Relaxed structures: F-43m ZnS(110) on Ima2 Ca2Ga2O5(010)

4 cells of ZnS(110) on 1 of Ca2Ga2O5(010), with [001] along [001]; the film is strained by −0.5% and −4.0% in the plane and +1.4% along its normal. The learned potential PET-MAD placed the film on the substrate, for up to three pairs of terminations. DFT then relaxed up to 6 Å on each side of the interface, with the rest of the substrate held and the rest of the film rigid, and the same atoms of each slab alone.

The strained slab of F-43m ZnS(110) alone (40 S and 40 Zn atoms), relaxed in r2SCAN+rVV10:
80
Lattice="5.3456 0 0 0 14.5744 0 0 0 30.72" pbc="T T F"
S 4.213 3.63 6.53
S 4.213 7.274 6.53
S 4.213 10.918 6.53
S 4.213 14.561 6.53
Zn 3.087 1.809 7.132
Zn 3.087 5.452 7.132
Zn 3.087 9.096 7.132
Zn 3.087 12.739 7.132
Zn 0.023 3.629 8.521
Zn 0.023 7.272 8.521
Zn 0.022 10.916 8.521
Zn 0.022 14.56 8.521
S 1.427 1.807 8.655
S 1.427 5.451 8.654
S 1.427 9.094 8.654
S 1.427 12.738 8.654
S 4.129 3.625 10.522
S 4.129 7.269 10.522
S 4.129 10.912 10.522
S 4.129 14.556 10.522
Zn 2.727 1.803 10.575
Zn 2.727 5.447 10.575
Zn 2.727 9.091 10.575
Zn 2.727 12.734 10.575
S 1.43 1.799 12.472
Zn 0.039 3.62 12.472
S 1.43 5.442 12.472
Zn 0.039 7.264 12.472
S 1.43 9.086 12.472
Zn 0.039 10.908 12.472
S 1.43 12.729 12.472
Zn 0.039 14.551 12.472
Zn 2.712 1.799 14.399
S 4.103 3.62 14.398
Zn 2.712 5.442 14.399
S 4.103 7.264 14.398
Zn 2.712 9.086 14.399
S 4.103 10.908 14.398
Zn 2.712 12.729 14.399
S 4.103 14.551 14.398
S 1.43 1.799 16.324
Zn 0.039 3.62 16.325
S 1.43 5.442 16.324
Zn 0.039 7.264 16.325
S 1.43 9.086 16.324
Zn 0.039 10.908 16.325
S 1.43 12.729 16.324
Zn 0.039 14.551 16.325
Zn 2.712 1.799 18.251
S 4.103 3.62 18.251
Zn 2.712 5.442 18.251
S 4.103 7.264 18.251
Zn 2.712 9.086 18.251
S 4.103 10.908 18.251
Zn 2.712 12.729 18.251
S 4.103 14.551 18.251
Zn 0.052 3.627 20.143
Zn 0.052 7.27 20.143
Zn 0.052 10.914 20.143
Zn 0.052 14.557 20.143
S 1.452 1.805 20.2
S 1.452 5.448 20.2
S 1.452 9.092 20.2
S 1.452 12.735 20.2
S 4.096 3.63 22.062
S 4.096 7.274 22.062
S 4.096 10.917 22.062
S 4.096 14.561 22.062
Zn 2.695 1.808 22.196
Zn 2.695 5.452 22.196
Zn 2.695 9.095 22.196
Zn 2.695 12.739 22.196
Zn 0.418 3.631 23.575
Zn 0.418 7.275 23.575
Zn 0.418 10.919 23.575
Zn 0.418 14.562 23.575
S 1.535 1.809 24.178
S 1.535 5.452 24.178
S 1.535 9.096 24.178
S 1.535 12.739 24.178

The interface (28 Ca, 28 Ga, 70 O, 40 S and 40 Zn atoms), relaxed in r2SCAN+rVV10:
206
Lattice="5.3456 0 0 0 14.5744 0 0 0 51.2" pbc="T T F"
O 4.294 7.371 6.721
O 4.292 14.496 6.721
O 0.68 10.931 7.116
O 2.547 2.04 7.394
O 2.545 5.252 7.393
Ca 0.135 1.558 7.598
Ca 0.135 5.734 7.599
Ga 2.343 10.93 7.705
Ga 2.946 0.212 7.897
Ga 2.948 7.081 7.898
Ca 5.263 8.989 7.906
Ca 5.263 12.876 7.903
Ga 2.386 3.646 8.212
O 3.023 9.388 8.263
O 3.023 12.471 8.263
O 0.476 3.645 8.488
O 1.366 0.091 8.973
O 1.368 7.196 8.978
O 4.041 0.398 9.42
O 4.044 6.891 9.42
O 3.253 3.644 9.901
Ga 5.131 3.643 10.214
O 0.219 9.327 10.231
O 0.214 12.536 10.23
Ca 2.695 8.833 10.447
Ca 2.697 13.03 10.445
Ga 0.078 7.297 10.608
Ga 0.078 14.568 10.607
Ca 2.647 1.607 10.805
Ca 2.647 5.682 10.804
O 0.302 2.079 11.014
O 0.3 5.208 11.016
Ga 5.162 10.932 11.005
O 3.288 10.931 11.301
O 1.402 7.5 12.033
O 4.075 7.5 11.98
O 1.402 14.361 12.033
O 4.075 14.361 11.98
O 0.63 10.931 12.712
O 2.922 2.052 13.006
O 2.922 5.235 13.006
Ga 2.505 10.931 13.01
Ca 0.016 1.56 13.251
Ca 0.016 5.727 13.251
Ga 2.751 0 13.399
Ga 2.751 7.287 13.399
Ca 0.016 8.848 13.547
Ca 0.016 13.014 13.547
Ga 2.505 3.644 13.788
O 2.922 9.339 13.793
O 2.922 12.522 13.793
O 0.63 3.644 14.086
O 1.402 0.213 14.765
O 4.075 0.213 14.818
O 1.402 7.074 14.765
O 4.075 7.074 14.818
O 3.303 3.644 15.497
Ga 5.178 3.644 15.795
O 0.249 9.339 15.791
O 0.249 12.522 15.791
Ca 2.688 8.848 16.036
Ca 2.688 13.014 16.036
Ga 0.078 0 16.184
Ga 0.078 7.287 16.184
Ca 2.688 1.56 16.332
Ca 2.688 5.727 16.332
O 0.249 2.052 16.578
O 0.249 5.235 16.578
Ga 5.178 10.931 16.573
O 3.303 10.931 16.871
O 1.402 7.5 17.603
O 4.075 7.5 17.55
O 1.402 14.361 17.603
O 4.075 14.361 17.55
O 0.63 10.931 18.282
O 2.922 2.052 18.576
O 2.922 5.235 18.576
Ga 2.505 10.931 18.58
Ca 0.016 1.56 18.821
Ca 0.016 5.727 18.821
Ga 2.751 0 18.969
Ga 2.751 7.287 18.969
Ca 0.016 8.848 19.117
Ca 0.016 13.014 19.117
Ga 2.505 3.644 19.358
O 2.922 9.339 19.363
O 2.922 12.522 19.363
O 0.63 3.644 19.656
O 4.12 0.195 20.303
O 4.12 7.092 20.302
O 1.441 0.148 20.406
O 1.442 7.139 20.406
O 3.31 3.644 21.052
Ga 5.181 3.644 21.362
O 0.238 9.365 21.382
O 0.238 12.497 21.382
Ca 2.65 8.911 21.588
Ca 2.65 12.951 21.589
Ga 0.043 7.345 21.746
Ga 0.043 14.518 21.746
Ca 2.674 1.58 21.832
Ca 2.674 5.707 21.832
O 0.223 1.997 22.032
O 0.223 5.291 22.032
Ga 5.184 10.931 22.246
O 3.31 10.931 22.549
O 3.929 7.485 22.938
O 3.931 14.377 22.94
O 1.241 7.602 23.441
O 1.243 14.261 23.439
O 0.671 10.931 23.92
O 2.692 2.059 24.083
O 2.692 5.23 24.083
Ca 5.265 1.637 24.269
Ca 5.264 5.651 24.269
Ga 2.532 10.931 24.27
Ga 2.792 0.051 24.431
Ga 2.792 7.238 24.431
O 0.284 3.644 24.808
Ga 2.104 3.645 24.86
Ca 0.015 8.869 25.01
O 3.074 9.351 25.049
O 3.074 12.512 25.049
Ca 0.015 12.995 25.008
O 4.109 0.32 25.706
O 4.109 6.969 25.706
S 1.442 0.065 26.97
S 1.442 7.225 26.971
Zn 2.697 9.149 27.044
S 1.202 10.932 27.007
Zn 2.698 12.716 27.044
Zn 3.328 1.414 27.125
S 2.39 3.645 27.122
Zn 3.328 5.876 27.125
Zn 0.615 3.645 28.722
S 4.159 9.099 28.868
S 4.159 12.767 28.867
S 4.503 1.844 29.021
S 4.503 5.447 29.022
Zn 0.351 7.371 28.987
Zn 0.182 10.933 29.033
Zn 0.351 14.494 28.986
Zn 3.076 1.849 30.842
S 1.67 3.645 30.836
Zn 3.076 5.442 30.842
S 1.595 10.933 30.85
S 1.67 0.005 30.872
S 1.67 7.286 30.873
Zn 3.013 9.12 30.879
Zn 3.014 12.746 30.879
Zn 0.373 0.002 32.784
S 4.327 1.824 32.783
Zn 0.373 3.646 32.784
S 4.327 5.467 32.783
Zn 0.373 7.289 32.784
S 4.327 9.111 32.783
Zn 0.373 10.933 32.784
S 4.327 12.755 32.783
S 1.654 0.002 34.709
Zn 3.046 1.824 34.71
S 1.654 3.646 34.709
Zn 3.046 5.467 34.71
S 1.654 7.289 34.709
Zn 3.046 9.111 34.71
S 1.654 10.933 34.709
Zn 3.046 12.755 34.71
Zn 0.373 0.002 36.636
S 4.327 1.824 36.636
Zn 0.373 3.646 36.636
S 4.327 5.467 36.636
Zn 0.373 7.289 36.636
S 4.327 9.111 36.636
Zn 0.373 10.933 36.636
S 4.327 12.755 36.636
S 1.654 0.002 38.562
Zn 3.046 1.824 38.562
S 1.654 3.646 38.562
Zn 3.046 5.467 38.562
S 1.654 7.289 38.562
Zn 3.046 9.111 38.562
S 1.654 10.933 38.562
Zn 3.046 12.755 38.562
Zn 0.359 0.008 40.454
S 4.306 1.83 40.511
Zn 0.359 3.652 40.454
S 4.306 5.473 40.511
Zn 0.359 7.295 40.454
S 4.306 9.117 40.511
Zn 0.359 10.939 40.454
S 4.306 12.761 40.511
S 1.661 0.012 42.374
S 1.661 3.655 42.374
S 1.661 7.299 42.374
S 1.661 10.943 42.374
Zn 3.063 1.833 42.507
Zn 3.063 5.477 42.507
Zn 3.063 9.121 42.507
Zn 3.063 12.764 42.507
Zn 5.34 0.013 43.886
Zn 5.34 3.657 43.886
Zn 5.34 7.3 43.886
Zn 5.34 10.944 43.886
S 4.223 1.834 44.489
S 4.223 5.478 44.489
S 4.223 9.121 44.489
S 4.223 12.765 44.489

The interface (28 Ca, 28 Ga, 70 O, 40 S and 40 Zn atoms), relaxed in r2SCAN+rVV10:
206
Lattice="5.3456 0 0 0 14.5744 0 0 0 51.84" pbc="T T F"
O 0.966 7.349 6.843
O 4.321 14.499 6.778
O 0.661 10.903 7.165
O 2.605 2.127 7.391
O 2.974 5.313 7.479
Ca 0.232 1.568 7.631
Ga 2.335 10.752 7.666
Ca 5.219 5.728 7.808
Ga 3.002 0.343 7.918
Ga 2.431 7.142 7.922
Ca 5.245 8.951 7.957
Ca 5.266 12.844 7.96
O 2.944 9.092 8.06
Ga 2.473 3.733 8.238
O 3.184 12.1 8.411
O 0.593 3.687 8.551
O 1.438 0.03 8.897
O 4.076 7.094 9.271
O 4.079 0.369 9.47
O 1.45 6.929 9.491
O 3.296 3.6 9.934
O 0.281 9.372 10.238
Ga 5.17 3.606 10.268
O 0.256 12.562 10.306
Ca 2.703 12.98 10.432
Ca 2.694 8.796 10.493
Ga 0.06 7.274 10.686
Ga 0.077 14.538 10.703
Ca 2.679 1.587 10.881
Ca 2.76 5.681 10.867
O 0.342 2.029 11.04
O 0.127 5.17 11.128
Ga 5.182 10.939 11.063
O 3.311 10.913 11.376
O 1.402 7.5 12.106
O 4.075 7.5 12.053
O 1.402 14.361 12.106
O 4.075 14.361 12.053
O 0.63 10.931 12.785
O 2.922 2.052 13.079
O 2.922 5.235 13.079
Ga 2.505 10.931 13.083
Ca 0.016 1.56 13.324
Ca 0.016 5.727 13.324
Ga 2.751 0 13.472
Ga 2.751 7.287 13.472
Ca 0.016 8.848 13.62
Ca 0.016 13.014 13.62
Ga 2.505 3.644 13.861
O 2.922 9.339 13.865
O 2.922 12.522 13.865
O 0.63 3.644 14.159
O 1.402 0.213 14.838
O 1.402 7.074 14.838
O 4.075 0.213 14.891
O 4.075 7.074 14.891
O 3.303 3.644 15.57
Ga 5.178 3.644 15.868
O 0.249 9.339 15.864
O 0.249 12.522 15.864
Ca 2.688 8.848 16.109
Ca 2.688 13.014 16.109
Ga 0.078 0 16.257
Ga 0.078 7.287 16.257
Ca 2.688 1.56 16.405
Ca 2.688 5.727 16.405
Ga 5.178 10.931 16.646
O 0.249 2.052 16.651
O 0.249 5.235 16.651
O 3.303 10.931 16.944
O 4.075 7.5 17.623
O 4.075 14.361 17.623
O 1.402 7.5 17.676
O 1.402 14.361 17.676
O 0.63 10.931 18.355
O 2.922 2.052 18.649
O 2.922 5.235 18.649
Ga 2.505 10.931 18.653
Ca 0.016 1.56 18.894
Ca 0.016 5.727 18.894
Ga 2.751 0 19.042
Ga 2.751 7.287 19.042
Ca 0.016 8.848 19.19
Ca 0.016 13.014 19.19
Ga 2.505 3.644 19.431
O 2.922 9.339 19.436
O 2.922 12.522 19.436
O 0.63 3.644 19.729
O 1.318 0.141 20.29
O 1.409 7.046 20.383
O 4.101 7.051 20.412
O 3.965 0.352 20.709
O 3.307 3.644 21.147
Ga 5.179 3.623 21.428
O 0.278 9.466 21.361
O 5.291 12.665 21.525
Ca 2.629 8.847 21.607
Ca 2.756 13.053 21.654
Ga 0.171 0.152 21.787
Ga 0.082 7.21 21.79
Ca 2.663 5.747 22.067
O 0.241 5.2 22.227
Ga 5.089 10.972 22.183
O 0.328 2.091 22.325
Ca 2.866 1.791 22.463
O 3.213 10.89 22.467
O 4.025 7.59 22.993
O 1.409 7.516 23.098
O 1.447 14.392 23.117
O 3.993 0.182 23.886
O 0.521 10.989 23.904
Ga 2.395 10.807 24.148
O 3.734 3.287 24.304
Ca 0.1 5.238 24.504
Ca 0.205 8.779 24.504
O 2.382 5.672 24.63
Ga 3.015 7.403 24.55
Ga 2.456 14.176 24.702
Ca 0.007 1.785 24.775
O 2.906 12.392 24.817
Ca 5.145 12.937 24.837
O 2.51 9.171 24.933
O 4.68 7.059 25.52
Ga 2.78 4.13 25.614
O 1.122 14.569 25.848
O 1.077 3.522 25.869
S 4.08 1.511 27.406
Zn 4.889 7.022 27.462
Zn 0.212 3.277 27.614
S 3.895 4.923 27.551
S 3.941 9.048 27.642
S 4.304 12.572 27.562
Zn 0.337 14.435 27.654
Zn 5.267 10.688 28.245
S 1.268 6.983 29.295
Zn 2.981 1.586 29.422
Zn 2.967 12.559 29.448
S 1.421 3.295 29.542
Zn 2.681 5.183 29.533
S 1.568 14.349 29.547
Zn 2.757 8.738 29.553
S 1.58 10.71 29.694
S 4.134 1.539 31.433
S 4.082 5.202 31.392
Zn 0.194 6.996 31.379
S 4.117 8.803 31.445
Zn 0.218 14.317 31.421
Zn 0.139 3.371 31.456
Zn 0.136 10.657 31.497
S 4.153 12.507 31.45
Zn 2.847 1.546 33.36
S 1.456 3.368 33.36
Zn 2.847 5.19 33.36
S 1.456 7.012 33.36
Zn 2.847 8.834 33.36
S 1.456 10.655 33.36
Zn 2.847 12.477 33.36
S 1.456 14.299 33.36
S 4.129 1.546 35.286
Zn 0.175 3.368 35.286
S 4.129 5.19 35.286
Zn 0.175 7.012 35.286
S 4.129 8.834 35.286
Zn 0.175 10.655 35.286
S 4.129 12.477 35.286
Zn 0.175 14.299 35.286
Zn 2.847 1.546 37.212
S 1.456 3.368 37.212
Zn 2.847 5.19 37.212
S 1.456 7.012 37.212
Zn 2.847 8.834 37.212
S 1.456 10.655 37.212
Zn 2.847 12.477 37.212
S 1.456 14.299 37.212
S 4.129 1.546 39.138
Zn 0.175 3.368 39.139
S 4.129 5.19 39.138
Zn 0.175 7.012 39.139
S 4.129 8.834 39.138
Zn 0.175 10.655 39.139
S 4.129 12.477 39.138
Zn 0.175 14.299 39.139
Zn 2.834 1.553 41.031
Zn 2.834 5.196 41.031
Zn 2.834 8.84 41.031
Zn 2.834 12.483 41.031
S 1.435 3.374 41.088
S 1.435 7.018 41.088
S 1.435 10.662 41.088
S 1.435 14.305 41.088
S 4.136 1.556 42.95
S 4.136 5.2 42.95
S 4.136 8.843 42.95
S 4.136 12.487 42.95
Zn 0.192 3.378 43.084
Zn 0.192 7.021 43.084
Zn 0.192 10.665 43.084
Zn 0.192 14.309 43.084
Zn 2.469 1.558 44.462
Zn 2.469 5.201 44.462
Zn 2.469 8.845 44.462
Zn 2.469 12.489 44.462
S 1.352 3.378 45.066
S 1.352 7.022 45.066
S 1.352 10.666 45.066
S 1.352 14.309 45.066
